Relaxed crystal structures

Ga2O3 (R-3c), relaxed in PBEsol:
{"group": "R-3c", "cell": {"a": 5, "c": 13.448}, "sites": [["Ga", "12c", 0, 0, 0.1443], ["O", "18e", 0.3027, 0, 0.25]]}

HoGaO3 (Pnma), relaxed in PBEsol:
{"group": "Pnma", "cell": {"a": 5.529, "b": 7.507, "c": 5.208}, "sites": [["Ho", "4c", 0.0713, 0.25, 0.4794], ["Ga", "4a", 0, 0, 0], ["O", "4c", 0.4621, 0.25, 0.6123], ["O", "8d", 0.1948, 0.5571, 0.6927]]}

LaGaOS2 (Pbcm), relaxed in r2SCAN:
{"group": "Pbcm", "cell": {"a": 5.791, "b": 11.51, "c": 5.574}, "sites": [["La", "4d", 0.1501, 0.1075, 0.25], ["Ga", "4d", 0.4815, 0.8351, 0.25], ["O", "4c", 0.3758, 0.25, 0], ["S", "4d", 0.0999, 0.8452, 0.25], ["S", "4d", 0.3427, 0.5096, 0.25]]}

Ho3GaS6 (Cmc21), relaxed in r2SCAN:
{"group": "Cmc2_1", "cell": {"a": 10.622, "b": 13.193, "c": 6.415}, "sites": [["Ho", "4a", 0, 0.0978, 0], ["Ho", "8b", 0.1848, 0.4006, 0.0896], ["Ga", "4a", 0, 0.299, 0.626], ["S", "4a", 0, 0.2826, 0.275], ["S", "4a", 0, 0.4595, 0.7714], ["S", "8b", 0.1627, 0.0307, 0.2936], ["S", "8b", 0.1656, 0.2325, 0.8054]]}
